Relaxed structures from a DFT study of a vacancy of N in BN (F-43m)

They can include metastable forms and reference structures, such as a clean host or a free molecule. Learned potentials proposed many of the starting structures, and made any amorphous part.

A periodic cell (B128N127, net moment 1 μB), relaxed in DD-r2SCAN (22.4% exact exchange):
255
Lattice="-7.1836 7.1836 7.1836 7.1836 -7.1836 7.1836 7.1836 7.1836 -7.1836" pbc="T T T"
B 7.187 5.39 -5.39
B 5.396 7.188 -5.39
N 4.506 4.49 -4.49
N 8.081 4.49 -4.49
N 6.292 6.289 -4.49
N 4.498 8.084 -4.49
B 3.617 3.586 -3.586
B 7.187 3.589 -3.589
B 10.764 3.591 -3.591
B 5.398 5.388 -3.591
B 3.605 7.185 -3.593
N 4.504 2.69 -2.69
N 8.081 2.688 -2.688
N 11.663 2.693 -2.693
N 2.72 4.482 -2.697
N 6.292 4.49 -2.69
N 9.87 4.49 -2.69
N 4.5 6.287 -2.693
B 3.593 1.798 -1.798
B 7.184 1.788 -1.788
B 10.77 1.794 -1.793
B 5.396 3.59 -1.792
B 8.976 3.589 -1.791
B 3.605 5.387 -1.794
B 7.186 5.39 -1.791
B 5.393 7.186 -1.793
B 3.591 8.977 -1.798
N 4.489 0.898 -0.897
N 8.08 0.884 -0.883
N 11.672 0.898 -0.898
N 2.692 2.698 -0.908
N 6.289 2.69 -0.892
N 9.873 2.69 -0.893
N 4.498 4.489 -0.895
N 8.081 4.49 -0.893
N 2.696 6.28 -0.905
N 6.289 6.29 -0.893
N 4.49 8.081 -0.898
N 2.69 9.873 -0.903
B 3.586 0.002 -0.002
B 7.178 -0.02 0.02
B 10.777 -0.002 0.002
B 1.794 1.803 -0.008
B 5.387 1.793 0.002
B 8.978 1.788 0.007
B 3.592 3.593 -0.004
B 7.185 3.59 0.005
B 10.771 3.591 0.003
B 1.795 5.385 -0.007
B 5.392 5.389 0.003
B 3.591 7.182 -0.003
B 1.794 8.971 -0.008
B 3.583 10.773 -0.004
N 0.897 -0.893 0.893
N 4.479 -0.897 0.897
N 8.073 -0.944 0.944
N 11.688 -0.894 0.894
N -0.894 0.903 0.894
N 2.69 0.902 0.894
N 6.282 0.891 0.904
N 9.875 0.888 0.902
N 0.898 2.698 0.894
N 4.488 2.693 0.897
N 8.081 2.689 0.902
N 11.672 2.693 0.898
N 2.694 4.49 0.895
N 6.287 4.49 0.901
N 9.875 4.49 0.901
N 0.898 6.282 0.894
N 4.49 6.287 0.898
N -0.894 8.077 0.894
N 2.69 8.076 0.894
N 0.898 9.872 0.893
N 4.474 9.874 0.894
N -0.891 11.673 0.895
N 2.687 11.673 0.895
B 3.581 -1.795 1.796
B 7.092 -1.836 1.836
B 10.8 -1.79 1.79
B 1.793 0.005 1.794
B 5.374 0.002 1.797
B 8.978 -0.02 1.805
B 0.001 1.801 1.794
B 3.587 1.799 1.795
B 7.183 1.789 1.799
B 10.775 1.792 1.797
B -1.796 3.592 1.795
B 1.795 3.594 1.794
B 5.387 3.591 1.796
B 8.979 3.59 1.798
B 0 5.386 1.794
B 3.592 5.387 1.795
B 7.184 5.39 1.798
B -1.792 7.181 1.795
B 1.794 7.179 1.794
B 5.387 7.188 1.797
B 0.002 8.975 1.794
B 3.583 8.976 1.794
B -1.785 10.775 1.796
B 1.792 10.773 1.794
N 4.472 -2.694 2.694
N 2.687 -0.895 2.694
N 6.259 -0.901 2.702
N 9.904 -0.901 2.687
N 0.898 0.903 2.694
N 4.481 0.9 2.695
N 8.081 0.887 2.694
N -0.897 2.697 2.694
N 2.692 2.697 2.694
N 6.285 2.69 2.694
N 9.878 2.69 2.694
N -2.694 4.49 2.694
N 0.898 4.49 2.694
N 4.489 4.49 2.694
N 8.081 4.49 2.694
N -0.897 6.283 2.694
N 2.692 6.283 2.694
N 6.285 6.289 2.694
N -2.686 8.079 2.695
N 0.898 8.077 2.694
N 4.481 8.079 2.694
N -0.891 9.874 2.694
N 2.687 9.874 2.694
B 7.092 -3.551 3.552
B 1.792 -1.794 3.594
B 5.362 -1.79 3.598
B 9.071 -1.836 3.552
B 0.002 0.005 3.594
B 3.583 0.004 3.594
B 7.185 -0.02 3.583
B -1.792 1.799 3.593
B 1.794 1.801 3.594
B 5.387 1.792 3.591
B 8.979 1.789 3.589
B -3.592 3.591 3.592
B 0 3.594 3.594
B 3.591 3.592 3.593
B 7.184 3.59 3.59
B -1.796 5.387 3.593
B 1.795 5.386 3.594
B 5.387 5.389 3.592
B -3.592 7.188 3.591
B 0.001 7.179 3.594
B 3.587 7.181 3.593
B -1.787 8.976 3.594
B 1.793 8.975 3.594
B 5.374 8.978 3.591
N 8.073 -4.444 4.444
N 8.089 -0.944 4.444
N 6.259 -2.686 4.487
N 0.898 -0.893 4.495
N 4.474 -0.894 4.494
N -0.894 0.902 4.494
N 2.69 0.903 4.494
N 6.287 0.888 4.486
N 9.88 0.891 4.484
N -2.693 2.693 4.491
N 0.898 2.698 4.495
N 4.49 2.693 4.491
N 8.081 2.689 4.486
N -0.899 4.49 4.494
N 2.694 4.49 4.494
N 6.287 4.49 4.487
N 9.875 4.49 4.487
N -2.695 6.287 4.491
N 0.898 6.282 4.495
N 4.488 6.286 4.491
N -0.894 8.076 4.494
N 2.69 8.077 4.494
B 7.178 -5.368 5.368
B 5.374 -3.591 5.39
B 8.978 -3.583 5.368
B 3.583 -1.794 5.392
B 7.185 -1.805 5.368
B 1.794 0.008 5.396
B 5.385 -0.002 5.386
B 8.985 -0.02 5.368
B 0.001 1.803 5.396
B 3.591 1.798 5.391
B 7.185 1.788 5.381
B -1.797 3.593 5.392
B 1.795 3.595 5.395
B 5.392 3.591 5.385
B 8.977 3.59 5.383
B -3.596 5.389 5.385
B 0 5.385 5.395
B 3.592 5.387 5.392
B 7.185 5.39 5.383
B -1.796 7.182 5.391
B 1.794 7.177 5.396
B 5.387 7.187 5.386
N 8.08 -6.271 6.272
N 6.283 -4.484 6.279
N 4.481 -2.693 6.288
N 8.081 -2.694 6.275
N 2.69 -0.894 6.291
N 6.287 -0.902 6.276
N 0.899 0.912 6.3
N 4.49 0.898 6.286
N 8.082 0.884 6.272
N -0.896 2.698 6.296
N 2.696 2.7 6.293
N 6.289 2.69 6.281
N -2.702 4.489 6.284
N 0.898 4.49 6.297
N 4.498 4.49 6.284
N 8.081 4.49 6.281
N -4.494 6.29 6.281
N -0.901 6.28 6.293
N 2.692 6.282 6.296
N 6.289 6.29 6.28
B 7.184 -7.176 7.176
B 5.387 -5.386 7.181
B 7.183 -3.589 7.177
B 1.794 -1.794 7.189
B 5.387 -1.797 7.18
B 0.001 0.008 7.191
B 3.591 0.003 7.186
B 7.185 -0.007 7.176
B -1.798 1.798 7.186
B 1.801 1.816 7.204
B 5.393 1.794 7.182
B 0.001 3.6 7.203
B 3.605 3.593 7.182
B 7.186 3.589 7.179
B -5.391 5.39 7.179
B -1.81 5.387 7.182
B 1.794 5.379 7.203
B 5.396 5.39 7.18
N 6.285 -2.694 8.078
N 0.898 -0.893 8.086
N 4.49 -0.897 8.081
N -0.896 0.908 8.086
N 2.696 0.905 8.088
N 0.906 2.74 8.128
N 4.5 2.693 8.081
N -0.925 4.482 8.085
N 2.72 4.497 8.085
B 3.591 -1.795 8.98
B 1.795 0.007 8.983
B 0.001 1.815 8.988
B 3.605 1.794 8.981
B -1.821 3.586 8.974
B 1.887 3.632 9.02
N 2.694 -0.894 9.878
N 0.898 0.909 9.878
N -0.925 2.697 9.87
N 2.72 2.697 9.885
B 1.795 -1.794 10.774
B 0 0.007 10.773
B 1.794 1.815 10.767
N 0.898 -0.893 11.67
N -0.901 0.905 11.668
N 2.692 0.908 11.67
B 1.794 0.008 12.565

A periodic cell (B128N127, charge -1), relaxed in DD-r2SCAN (22.4% exact exchange):
255
Lattice="-7.1836 7.1836 7.1836 7.1836 -7.1836 7.1836 7.1836 7.1836 -7.1836" pbc="T T T"
B 7.181 5.403 -5.376
N 8.079 4.499 -4.481
N 6.28 6.298 -4.486
B 7.183 3.597 -3.588
B 5.383 5.395 -3.593
B 5.33 8.96 -3.612
N 4.489 2.694 -2.694
N 8.08 2.694 -2.694
N 6.284 4.497 -2.695
N 4.472 6.281 -2.697
N 6.219 8.081 -2.713
N 4.448 9.878 -2.694
B 3.59 1.798 -1.792
B 1.794 3.588 -1.791
B 5.388 3.596 -1.798
B 8.978 3.597 -1.799
B 3.585 5.384 -1.796
B 7.184 5.406 -1.803
B 5.369 7.19 -1.804
B 3.571 8.979 -1.795
N 0.895 0.906 -0.889
N 4.488 0.899 -0.895
N 2.693 2.695 -0.891
N 6.288 2.695 -0.904
N 9.873 2.693 -0.904
N 0.898 4.482 -0.889
N 4.49 4.493 -0.899
N 8.082 4.499 -0.906
N 2.687 6.279 -0.893
N 6.282 6.302 -0.911
N 0.898 8.072 -0.888
N 4.469 8.082 -0.898
N 2.678 9.879 -0.89
N 0.896 11.684 -0.888
B -0.002 0.011 0.015
B 3.585 0.009 0.011
B 1.793 1.803 0.019
B 5.392 1.797 -0.003
B 8.974 1.79 -0.011
B 12.567 1.795 0.007
B 0.001 3.585 0.019
B 3.594 3.593 0.007
B 7.187 3.598 -0.011
B 10.768 3.591 -0.003
B 1.796 5.377 0.015
B 5.392 5.399 -0.008
B 0.005 7.166 0.018
B 3.585 7.183 0.001
B 1.79 8.976 0.009
B 5.369 8.988 -0.006
B 0.003 10.779 0.009
B 3.571 10.783 0.012
N 0.895 -0.873 0.922
N 4.485 -0.893 0.903
N -0.903 0.902 0.91
N 2.695 0.912 0.914
N 6.29 0.893 0.891
N 9.865 0.889 0.885
N 0.897 2.694 0.92
N 4.506 2.697 0.893
N 8.08 2.694 0.888
N 11.655 2.691 0.893
N -0.902 4.476 0.914
N 2.697 4.486 0.91
N 6.296 4.499 0.885
N 9.871 4.495 0.891
N 0.898 6.262 0.923
N 4.492 6.291 0.893
N -0.888 8.072 0.911
N 2.687 8.077 0.905
N 0.897 9.878 0.908
N 4.472 9.881 0.903
N -0.894 11.679 0.905
N 2.682 11.683 0.911
B 3.585 -1.784 1.805
B 1.792 0.05 1.845
B 5.392 0 1.796
B 8.972 -0.018 1.778
B 12.562 0 1.796
B -0.003 1.807 1.839
B 3.609 1.804 1.802
B 7.187 1.792 1.787
B 10.755 1.789 1.785
B 1.797 3.581 1.839
B 5.406 3.599 1.785
B 8.974 3.596 1.787
B 0.001 5.339 1.845
B 3.599 5.388 1.796
B 7.189 5.406 1.778
B -1.792 7.173 1.805
B 1.796 7.169 1.807
B 5.392 7.192 1.785
B 0.004 8.974 1.807
B 3.585 8.98 1.8
B -1.791 10.775 1.8
B 1.79 10.782 1.807
N 4.488 -2.691 2.695
N 2.695 -0.882 2.708
N 6.29 -0.904 2.689
N 9.865 -0.911 2.685
N 4.508 0.898 2.694
N 8.08 0.888 2.684
N 11.633 0.884 2.68
N -0.965 2.675 2.693
N 2.758 2.713 2.693
N 6.299 2.695 2.687
N 9.862 2.693 2.687
N 4.528 4.504 2.68
N 8.081 4.5 2.684
N -0.902 6.27 2.708
N 2.697 6.274 2.698
N 6.296 6.299 2.685
N -2.694 8.079 2.695
N 0.898 8.073 2.702
N 4.49 8.083 2.691
N -0.895 9.877 2.7
N 2.689 9.879 2.7
N 0.898 0.969 2.764
N 0.895 4.419 2.765
B 3.59 -3.588 3.594
B 1.793 -1.777 3.599
B 5.392 -1.799 3.593
B 8.974 -1.806 3.586
B -0.003 0.043 3.603
B 3.609 0.006 3.6
B 7.187 -0.009 3.588
B 10.755 -0.011 3.585
B 5.406 1.795 3.591
B 8.972 1.791 3.587
B 3.648 3.612 3.572
B 7.189 3.597 3.587
B 10.754 3.593 3.591
B 1.797 5.345 3.603
B -1.815 5.382 3.6
B 5.406 5.399 3.585
B 0.001 7.165 3.599
B 3.594 7.177 3.591
B -1.796 8.976 3.594
B 1.794 8.975 3.596
B 1.956 1.988 3.784
B -0.162 3.402 3.782
N 4.489 -4.49 4.49
N 8.08 -4.49 4.49
N 2.694 -2.687 4.491
N 6.288 -2.7 4.491
N 9.873 -2.7 4.489
N 0.897 -0.876 4.49
N 4.506 -0.903 4.493
N 8.08 -0.908 4.49
N 2.758 0.898 4.509
N 6.299 0.891 4.491
N 9.862 0.891 4.489
N 4.529 2.694 4.49
N 8.08 2.694 4.49
N -0.965 4.491 4.509
N 2.758 4.491 4.471
N 6.299 4.497 4.489
N 9.862 4.497 4.491
N -2.712 6.291 4.493
N 0.897 6.264 4.49
N 4.506 6.291 4.487
N -0.9 8.075 4.491
N 2.694 8.075 4.489
B -0.162 1.986 5.198
B 1.956 3.4 5.196
B 7.183 -5.384 5.393
B 5.388 -3.593 5.392
B 3.594 -1.789 5.389
B 7.187 -1.806 5.394
B 1.797 0.043 5.377
B 5.406 -0.011 5.395
B 8.974 -0.009 5.392
B 3.648 1.776 5.408
B 7.189 1.791 5.393
B -1.854 3.612 5.408
B 5.406 3.593 5.389
B 8.972 3.597 5.393
B -0.003 5.345 5.377
B -3.613 5.399 5.395
B 3.609 5.382 5.38
B 7.187 5.397 5.392
B -5.394 7.195 5.394
B -1.8 7.177 5.389
B 1.793 7.165 5.381
B 5.392 7.187 5.387
B -0.001 8.975 5.384
B 3.59 8.976 5.386
N 0.895 0.969 6.215
N 0.898 4.42 6.216
N 6.284 -4.491 6.293
N 4.49 -2.695 6.289
N 2.697 -0.886 6.282
N 6.296 -0.911 6.295
N 4.528 0.884 6.3
N -0.965 2.713 6.286
N 2.758 2.675 6.287
N 6.299 2.693 6.293
N -2.734 4.504 6.3
N 4.508 4.49 6.286
N -4.502 6.299 6.295
N -0.903 6.274 6.282
N 2.695 6.27 6.272
N 6.29 6.293 6.291
N 0.895 8.073 6.278
N 4.488 8.079 6.285
B 0.001 0.049 7.135
B 1.797 1.807 7.141
B -0.003 3.581 7.141
B 1.792 5.339 7.135
B 1.796 -1.78 7.173
B 5.392 -1.804 7.195
B 3.599 0 7.184
B 5.406 1.789 7.195
B 3.609 3.584 7.178
B -5.395 5.406 7.202
B -1.806 5.388 7.184
B 5.392 5.388 7.184
B -0.002 7.169 7.173
B 3.585 7.173 7.175
N 0.898 -0.873 8.057
N 4.492 -0.903 8.087
N -0.902 0.912 8.066
N 2.697 0.902 8.07
N 0.897 2.694 8.06
N 4.506 2.691 8.087
N -0.903 4.486 8.07
N 2.695 4.476 8.066
N 0.895 6.262 8.058
N 4.485 6.281 8.077
B 5.369 -3.6 8.986
B 3.585 -1.795 8.979
B 1.796 0.011 8.965
B 0.001 1.803 8.961
B 3.594 1.795 8.973
B -1.8 3.593 8.973
B 1.793 3.585 8.961
B -0.002 5.377 8.965
B 3.585 5.38 8.969
N 4.469 -2.694 9.878
N 2.687 -0.891 9.873
N 0.898 0.907 9.869
N -0.9 2.695 9.871
N 2.693 2.693 9.871
N 0.895 4.482 9.869
N 4.488 4.489 9.875
B 1.79 -1.787 10.772
B 0.004 0.011 10.77
B 3.585 0.004 10.776
B -1.796 1.798 10.772
B 1.794 1.8 10.771
B -0.001 3.589 10.771
B 3.59 3.59 10.772
N 0.897 -0.887 11.674
N -0.895 0.904 11.673
N 2.689 0.904 11.675

A periodic cell (B128N127, charge +1), relaxed in r2SCAN:
255
Lattice="-7.2192 7.2192 7.2192 7.2192 -7.2192 7.2192 7.2192 7.2192 -7.2192" pbc="T T T"
N 8.12 6.316 -6.316
B 7.222 5.417 -5.418
B 5.415 7.219 -5.417
N 6.32 6.311 -4.516
N 4.513 8.119 -4.513
B 7.222 3.605 -3.606
B 5.417 5.411 -3.613
B 3.613 7.215 -3.614
B 5.415 9.021 -3.611
N 8.12 2.707 -2.708
N 2.709 4.51 -2.709
N 6.32 4.508 -2.712
N 4.514 6.313 -2.71
N 2.708 8.12 -2.707
N 6.317 8.119 -2.709
N 4.508 9.924 -2.704
N 2.702 11.727 -2.701
B 3.607 1.802 -1.802
B 7.217 1.804 -1.8
B 10.826 1.807 -1.805
B 1.805 3.608 -1.805
B 5.415 3.607 -1.805
B 9.024 3.611 -1.8
B 3.613 5.41 -1.809
B 7.221 5.412 -1.805
B 1.814 7.211 -1.813
B 5.418 7.215 -1.809
B 3.617 9.014 -1.813
N 4.509 0.9 -0.9
N 8.119 0.903 -0.902
N 11.728 0.904 -0.904
N 2.707 2.706 -0.903
N 6.316 2.706 -0.902
N 9.925 2.708 -0.902
N 0.903 4.512 -0.902
N 4.513 4.51 -0.905
N 8.122 4.512 -0.902
N 2.708 6.317 -0.904
N 6.317 6.315 -0.904
N 0.902 8.135 -0.889
N 4.511 8.12 -0.904
N 2.693 9.925 -0.889
N 0.9 11.718 -0.889
B 1.859 8.969 -0.055
B 3.606 0 0.003
B 7.217 -0.001 0.002
B 10.826 0.002 -0.003
B 1.803 1.805 0.001
B 5.412 1.804 0.002
B 9.023 1.805 0.001
B -0.001 3.609 0.001
B 3.609 3.608 -0.001
B 7.218 3.609 0.001
B 1.805 5.41 0
B 5.415 5.413 -0.003
B 0.003 7.216 0.005
B 3.617 7.211 -0.01
B 3.611 10.825 0.005
B 1.799 12.636 0.005
N 4.508 -0.905 0.905
N 8.12 -0.902 0.903
N 2.706 0.902 0.904
N 6.315 0.902 0.904
N 9.926 0.902 0.902
N 0.901 2.707 0.903
N 4.511 2.707 0.903
N 8.12 2.707 0.903
N -0.903 4.512 0.904
N 2.706 4.512 0.902
N 6.315 4.513 0.902
N 0.901 6.318 0.903
N 4.508 6.319 0.9
N -0.89 8.135 0.904
N 2.693 8.135 0.902
N 4.51 9.926 0.903
N -0.89 11.718 0.902
N 2.693 11.718 0.904
B 3.617 -1.796 1.815
B 7.22 -1.804 1.806
B 1.805 0.004 1.806
B 5.415 0.002 1.808
B 9.024 -0.001 1.804
B -0.001 1.805 1.805
B 3.609 1.806 1.806
B 7.218 1.805 1.805
B 10.828 1.804 1.804
B -1.807 3.608 1.806
B 1.803 3.609 1.805
B 5.412 3.611 1.804
B 9.023 3.609 1.805
B -0.002 5.41 1.806
B 3.606 5.415 1.803
B 7.217 5.415 1.804
B -1.814 7.211 1.815
B 1.799 7.216 1.801
B 5.413 7.221 1.803
B 3.611 9.028 1.801
B -0.056 8.969 1.86
B 1.859 10.884 1.86
N 4.511 -2.706 2.709
N 8.121 -2.707 2.708
N 2.708 -0.902 2.709
N 6.317 -0.901 2.71
N 9.928 -0.904 2.706
N 0.903 0.902 2.708
N 4.513 0.904 2.71
N 8.122 0.903 2.708
N -0.904 2.706 2.708
N 2.707 2.708 2.708
N 6.316 2.708 2.708
N 9.925 2.706 2.708
N -2.71 4.51 2.71
N 0.9 4.512 2.708
N 4.509 4.515 2.706
N 8.119 4.512 2.708
N -0.905 6.317 2.709
N 2.702 6.322 2.703
N 6.313 6.319 2.706
N -2.709 8.12 2.709
N 0.9 8.135 2.694
N 4.505 8.126 2.703
N -0.89 9.925 2.694
N 2.693 9.928 2.694
N -2.703 11.727 2.703
N 0.902 11.718 2.694
B 3.617 -3.6 3.619
B 7.22 -3.609 3.611
B 1.814 -1.796 3.619
B 5.418 -1.801 3.614
B 9.026 -1.807 3.608
B 0.002 0 3.608
B 3.613 0.005 3.614
B 7.221 0.002 3.61
B 1.805 1.806 3.611
B 5.415 1.807 3.61
B 9.024 1.804 3.606
B -0.002 3.608 3.611
B 3.607 3.613 3.608
B 7.217 3.611 3.606
B 10.826 3.607 3.61
B -1.81 5.41 3.614
B 1.801 5.415 3.608
B 5.409 5.419 3.605
B 9.02 5.412 3.61
B -3.616 7.215 3.614
B -0.011 7.211 3.619
B 3.605 7.223 3.607
B 7.215 7.221 3.608
B -1.814 9.014 3.619
B 1.799 9.028 3.613
N 4.508 -4.51 4.51
N 8.12 -4.512 4.512
N 2.708 -2.705 4.513
N 6.317 -2.705 4.514
N 0.904 -0.905 4.51
N 4.514 -0.899 4.516
N 8.123 -0.9 4.515
N 2.709 0.904 4.514
N 6.32 0.907 4.518
N 0.901 2.707 4.512
N 4.513 2.71 4.515
N 8.12 2.707 4.514
N -0.906 4.51 4.514
N 2.704 4.515 4.511
N 6.314 4.514 4.512
N -2.712 6.313 4.516
N 0.899 6.319 4.51
N 4.507 6.32 4.509
N 8.118 6.314 4.515
N -4.515 8.119 4.514
N -0.905 8.12 4.513
N 2.702 8.126 4.507
N 6.313 8.123 4.511
N -2.706 9.924 4.51
B 7.217 -5.413 5.414
B 5.415 -3.607 5.417
B 3.613 -1.801 5.42
B 7.221 -1.804 5.417
B 1.807 0.002 5.417
B 5.417 0.003 5.418
B 0 1.804 5.414
B 3.609 1.807 5.417
B 7.222 1.809 5.412
B -1.806 3.607 5.417
B 1.802 3.611 5.414
B 5.405 3.62 5.406
B 9.019 3.605 5.412
B -3.614 5.411 5.418
B -0.004 5.413 5.417
B 3.604 5.419 5.411
B 7.208 5.423 5.406
B -5.418 7.219 5.417
B -1.81 7.215 5.42
B 1.801 7.221 5.414
B 5.409 7.224 5.411
N 8.119 -6.317 6.317
N 6.315 -4.511 6.317
N 4.513 -2.705 6.319
N 2.709 -0.901 6.319
N 6.32 -0.897 6.322
N 0.902 0.902 6.317
N 4.516 0.907 6.322
N -0.904 2.706 6.317
N 2.706 2.708 6.317
N 6.329 2.708 6.33
N -2.714 4.508 6.322
N 0.9 4.513 6.317
N 4.511 4.514 6.316
N -4.517 6.311 6.322
N -0.906 6.315 6.319
N 2.704 6.319 6.315
N 6.314 6.317 6.316
B 7.217 -7.215 7.219
B 5.412 -5.413 7.219
B 3.609 -3.609 7.221
B 1.805 -1.804 7.221
B 5.415 -1.804 7.222
B 0 -0.001 7.219
B 3.609 0.002 7.222
B -1.802 1.804 7.219
B 1.803 1.805 7.22
B 5.41 1.809 7.224
B -0.001 3.609 7.22
B 3.605 3.611 7.219
B 7.163 3.665 7.165
B -1.806 5.412 7.222
B 1.802 5.415 7.219
B 5.405 5.423 7.21
N 6.316 -6.317 8.121
N 4.511 -4.512 8.122
N 2.707 -2.707 8.123
N 0.901 -0.902 8.122
N 4.513 -0.9 8.124
N -0.904 0.903 8.121
N 2.706 0.903 8.123
N 0.901 2.707 8.122
N 4.512 2.707 8.122
N -0.904 4.512 8.123
N 2.706 4.512 8.121
N 4.513 6.314 8.12
B 3.607 -1.807 9.027
B 1.802 -0.001 9.025
B -0.001 1.805 9.024
B 3.605 1.804 9.025
B -1.802 3.611 9.025
B 1.803 3.609 9.024
B 5.41 3.605 9.02
B 3.609 5.412 9.022
N 2.704 -0.904 9.929
N 0.9 0.902 9.927
N -0.904 2.708 9.927
N 2.706 2.706 9.927
B -1.806 1.807 10.827
B 1.802 1.804 10.83
B 3.609 3.607 10.827
